Relaxed structures: P4/mbm V3B2(100) on C2/c Ba2ZnO3(001)

2 cells of V3B2(100) on 1 of Ba2ZnO3(001), with [001] along [100]; the film is strained by −0.6% and −3.4% in the plane and +1.0% along its normal. The learned potential PET-MAD placed the film on the substrate, for up to three pairs of terminations. DFT then relaxed up to 6 Å on each side of the interface, with the rest of the substrate held and the rest of the film rigid, and the same atoms of each slab alone.

The interface (16 B, 12 Ba, 18 O, 24 V and 6 Zn atoms), relaxed in r2SCAN+rVV10:
76
Lattice="5.8028 0 0 2.9014 5.6641 0 0 0 43.2" pbc="T T F"
O 6.508 4.355 6.698
Ba 3.178 4.28 7.013
O 2.915 1.947 7.862
Zn 3.253 0.021 8.031
Ba 6.131 2.322 8.073
O 4.865 4.572 9.19
O 7.809 5.615 9.157
Zn 3.605 5.649 10.275
Ba 3.586 2.306 10.46
O 6.758 1.919 10.673
Ba 6.494 4.479 11.382
O 3.439 4.546 11.917
O 3.748 1.118 12.779
Ba 0.7 1.177 13.291
O 6.205 3.725 14.014
Ba 3.605 3.339 14.262
Zn 6.495 5.641 14.395
O 2.332 1.077 15.482
O 8.135 5.631 15.482
Zn 3.972 5.641 16.568
Ba 6.862 3.339 16.701
O 4.263 3.725 16.949
Ba 3.964 1.177 17.672
O 0.917 1.118 18.184
O 7.029 4.546 19.046
Ba 3.979 4.482 19.589
O 3.667 1.896 20.276
Ba 6.87 2.295 20.403
Zn 6.868 5.636 20.723
O 5.67 0.076 21.743
O 5.598 4.475 21.753
Ba 4.455 2.323 22.874
Zn 1.565 0.193 22.966
Ba 7.377 4.318 23.916
O 3.047 2.429 25.104
O 5.983 2.401 25.101
V 1.621 1.133 25.592
V 4.519 1.52 25.976
B 4.506 4.929 26.696
B 7.404 4.979 26.676
V 3.061 3.283 26.928
V 5.955 3.287 26.929
V 3.053 0.462 27.802
V 5.955 0.457 27.8
B 1.605 2.116 28.117
B 4.505 2.122 28.143
V 4.505 4.294 28.823
V 7.405 4.291 28.817
B 4.505 0.845 29.439
B 1.604 0.852 29.428
V 3.054 2.49 29.827
V 5.956 2.491 29.825
V 3.054 5.325 30.642
V 5.957 5.326 30.641
B 4.504 3.675 31.036
B 7.405 3.677 31.038
V 1.603 1.478 31.676
V 4.505 1.478 31.676
B 4.504 4.938 32.306
B 7.406 4.938 32.306
V 3.053 3.286 32.703
V 5.955 3.286 32.703
V 3.054 0.475 33.495
V 5.955 0.475 33.495
B 1.603 2.109 33.947
B 4.504 2.109 33.947
V 4.504 4.305 34.505
V 7.406 4.305 34.505
B 1.603 0.805 35.172
B 4.505 0.805 35.172
V 3.053 2.447 35.616
V 5.955 2.447 35.616
V 3.054 5.24 36.321
V 5.955 5.24 36.321
B 4.504 3.733 36.571
B 7.405 3.733 36.571

The strained slab of P4/mbm V3B2(100) alone (16 B and 24 V atoms), relaxed in r2SCAN+rVV10:
40
Lattice="5.8028 0 0 2.9014 5.6641 0 0 0 24" pbc="T T F"
V 1.597 1.351 6.695
V 4.498 1.351 6.695
B 4.503 4.907 7.378
B 7.404 4.907 7.378
V 3.054 3.278 7.664
V 5.955 3.278 7.664
V 3.051 0.459 8.471
V 5.952 0.459 8.471
B 1.6 2.091 8.851
B 4.502 2.091 8.851
V 4.501 4.263 9.525
V 7.402 4.263 9.525
B 1.6 0.819 10.151
B 4.501 0.819 10.151
V 3.051 2.463 10.535
V 5.952 2.463 10.535
V 3.052 5.301 11.354
V 5.953 5.301 11.354
B 4.501 3.652 11.749
B 7.402 3.652 11.749
V 1.599 1.455 12.389
V 4.501 1.455 12.389
B 4.5 4.915 13.018
B 7.402 4.915 13.018
V 3.049 3.263 13.415
V 5.951 3.263 13.415
V 3.05 0.453 14.208
V 5.951 0.453 14.208
B 1.599 2.087 14.66
B 4.5 2.087 14.66
V 4.5 4.282 15.218
V 7.402 4.282 15.218
B 1.599 0.782 15.884
B 4.501 0.782 15.884
V 3.049 2.424 16.329
V 5.951 2.424 16.329
V 3.05 5.217 17.034
V 5.952 5.217 17.034
B 4.5 3.711 17.284
B 7.401 3.711 17.284

The interface (16 B, 12 Ba, 18 O, 24 V and 6 Zn atoms), relaxed in r2SCAN+rVV10:
76
Lattice="5.8028 0 0 2.9014 5.6641 0 0 0 43.2" pbc="T T F"
O 6.508 4.355 6.947
Ba 3.178 4.28 7.263
O 2.915 1.947 8.111
Zn 3.253 0.021 8.28
Ba 6.131 2.322 8.322
O 4.865 4.572 9.44
O 7.809 5.615 9.406
Zn 3.605 5.649 10.525
Ba 3.586 2.306 10.71
O 6.758 1.919 10.922
Ba 6.494 4.479 11.632
O 3.439 4.546 12.167
O 3.748 1.118 13.028
Ba 0.7 1.177 13.541
O 6.205 3.725 14.264
Ba 3.605 3.339 14.511
Zn 6.495 5.641 14.644
O 2.332 1.077 15.731
O 8.135 5.631 15.731
Zn 3.972 5.641 16.818
Ba 6.862 3.339 16.951
O 4.263 3.725 17.198
Ba 3.964 1.177 17.921
O 0.917 1.118 18.433
O 7.029 4.546 19.295
Ba 3.958 4.484 19.822
O 3.626 1.916 20.444
Ba 6.905 2.225 20.705
Zn 3.926 0.004 20.926
O 5.629 0.192 21.957
O 5.455 4.71 22.012
Ba 4.345 2.373 23.026
Zn 1.21 0.062 23.54
O 2.116 1.756 23.826
Ba 7.219 4.285 23.86
O 5.42 3.02 25.271
V 2.417 1.361 25.75
V 5.328 1.235 25.93
B 3.916 5.428 26.142
B 6.706 5.491 26.278
V 3.921 3.168 26.646
V 6.737 3.179 26.744
B 1.009 1.007 27.423
B 3.844 1.039 27.465
V 5.318 5.021 27.819
V 8.226 4.988 27.755
V 2.419 2.201 28.613
V 5.328 2.176 28.605
B 3.868 3.815 28.977
B 6.776 3.827 28.998
V 0.967 0.363 29.643
V 3.871 0.364 29.654
B 3.868 2.567 30.269
B 6.772 2.565 30.272
V 2.422 4.218 30.649
V 5.319 4.209 30.648
V 2.42 1.38 31.494
V 5.321 1.38 31.494
B 3.87 5.402 31.881
B 6.771 5.402 31.881
V 3.87 3.201 32.498
V 6.771 3.201 32.498
B 0.968 0.991 33.161
B 3.87 0.991 33.161
V 5.321 5.028 33.534
V 8.222 5.028 33.534
V 2.419 2.184 34.33
V 5.32 2.184 34.33
B 3.871 3.875 34.708
B 6.772 3.875 34.708
V 0.97 0.382 35.5
V 3.871 0.382 35.5
B 3.869 2.617 35.893
B 6.771 2.617 35.893
V 2.419 4.085 36.286
V 5.32 4.085 36.286

The strained slab of P4/mbm V3B2(100) alone (16 B and 24 V atoms), relaxed in r2SCAN+rVV10:
40
Lattice="5.8028 0 0 2.9014 5.6641 0 0 0 24" pbc="T T F"
V 2.36 1.238 6.778
V 5.262 1.238 6.778
B 3.812 5.422 7.165
B 6.713 5.422 7.165
V 3.813 3.143 7.572
V 6.714 3.143 7.572
B 0.911 0.998 8.371
B 3.813 0.998 8.371
V 5.262 4.95 8.716
V 8.164 4.95 8.716
V 2.361 2.149 9.533
V 5.263 2.149 9.533
B 3.812 3.773 9.906
B 6.713 3.773 9.906
V 0.911 0.32 10.562
V 3.813 0.32 10.562
B 3.812 2.523 11.189
B 6.714 2.523 11.189
V 2.362 4.171 11.573
V 5.263 4.171 11.573
V 2.362 1.335 12.414
V 5.263 1.335 12.414
B 3.812 5.358 12.801
B 6.714 5.358 12.801
V 3.812 3.156 13.418
V 6.713 3.156 13.418
B 0.911 0.947 14.082
B 3.812 0.947 14.082
V 5.263 4.984 14.455
V 8.164 4.984 14.455
V 2.361 2.14 15.251
V 5.262 2.14 15.251
B 3.813 3.83 15.629
B 6.715 3.83 15.629
V 0.912 0.338 16.42
V 3.813 0.338 16.42
B 3.811 2.573 16.813
B 6.713 2.573 16.813
V 2.361 4.041 17.207
V 5.263 4.041 17.207

The interface (16 B, 12 Ba, 18 O, 24 V and 6 Zn atoms), relaxed in r2SCAN+rVV10:
76
Lattice="5.8028 0 0 2.9014 5.6641 0 0 0 43.2" pbc="T T F"
O 6.508 4.355 6.704
Ba 3.178 4.28 7.019
O 2.915 1.947 7.867
Zn 3.253 0.021 8.037
Ba 6.131 2.322 8.079
O 4.865 4.572 9.196
O 7.809 5.615 9.162
Zn 3.605 5.649 10.281
Ba 3.586 2.306 10.466
O 6.758 1.919 10.679
Ba 6.494 4.479 11.388
O 3.439 4.546 11.923
O 3.748 1.118 12.785
Ba 0.7 1.177 13.297
O 6.205 3.725 14.02
Ba 3.605 3.339 14.268
Zn 6.495 5.641 14.401
O 2.332 1.077 15.488
O 8.135 5.631 15.488
Zn 3.972 5.641 16.574
Ba 6.862 3.339 16.707
O 4.263 3.725 16.955
Ba 3.964 1.177 17.678
O 0.917 1.118 18.19
O 7.029 4.546 19.052
Ba 3.94 4.484 19.596
O 3.774 1.922 20.257
Ba 6.819 2.344 20.436
Zn 3.947 0.011 20.707
O 5.546 4.607 21.798
O 8.412 5.62 21.915
Zn 1.438 0.165 22.84
O 1.791 2.056 22.81
Ba 4.326 2.301 22.983
Ba 7.225 4.205 23.93
O 4.232 4.705 24.496
B 2.763 1.778 25.911
B 5.761 1.776 25.901
V 1.355 0.103 25.981
V 4.257 0.345 26.314
V 4.258 3.08 26.837
V 7.162 3.015 26.971
B 2.813 4.701 27.339
B 5.705 4.702 27.34
V 2.817 1.206 28.027
V 5.704 1.206 28.023
B 2.822 3.419 28.577
B 5.699 3.418 28.577
V 4.259 5.056 29.018
V 7.161 5.052 29.033
V 1.359 2.239 29.82
V 4.26 2.25 29.824
B 2.805 0.583 30.231
B 5.712 0.584 30.231
V 2.806 4.04 30.853
V 5.711 4.04 30.853
B 2.807 1.844 31.502
B 5.709 1.844 31.502
V 1.357 0.2 31.886
V 4.258 0.2 31.886
V 4.259 3.033 32.702
V 7.16 3.033 32.702
B 2.808 4.672 33.099
B 5.709 4.672 33.099
V 2.808 1.223 33.72
V 5.71 1.223 33.72
B 2.807 3.388 34.401
B 5.708 3.388 34.401
V 4.259 5.021 34.773
V 7.16 5.021 34.773
V 1.359 2.199 35.573
V 4.26 2.199 35.573
B 2.808 0.609 35.839
B 5.71 0.609 35.839
V 2.806 4.222 36.541
V 5.707 4.222 36.541

The strained slab of P4/mbm V3B2(100) alone (16 B and 24 V atoms), relaxed in r2SCAN+rVV10:
40
Lattice="5.8028 0 0 2.9014 5.6641 0 0 0 24" pbc="T T F"
B 2.811 1.823 6.684
B 5.712 1.823 6.685
V 1.359 0.315 6.957
V 4.261 0.315 6.957
V 4.26 3.075 7.642
V 7.161 3.075 7.642
B 2.81 4.729 8.095
B 5.711 4.729 8.095
V 2.812 1.214 8.767
V 5.713 1.214 8.767
B 2.812 3.431 9.319
B 5.713 3.43 9.319
V 4.262 5.053 9.777
V 7.164 5.053 9.777
V 1.361 2.253 10.564
V 4.263 2.253 10.565
B 2.81 0.592 10.977
B 5.711 0.592 10.977
V 2.81 4.047 11.602
V 5.712 4.047 11.602
B 2.809 1.853 12.246
B 5.711 1.853 12.246
V 1.359 0.208 12.63
V 4.26 0.208 12.63
V 4.261 3.042 13.446
V 7.162 3.042 13.446
B 2.81 4.681 13.843
B 5.711 4.681 13.843
V 2.81 1.232 14.464
V 5.712 1.232 14.464
B 2.809 3.397 15.145
B 5.71 3.397 15.145
V 4.261 5.03 15.517
V 7.162 5.03 15.517
V 1.361 2.208 16.316
V 4.262 2.208 16.316
B 2.81 0.618 16.582
B 5.712 0.618 16.582
V 2.808 4.231 17.285
V 5.71 4.231 17.285
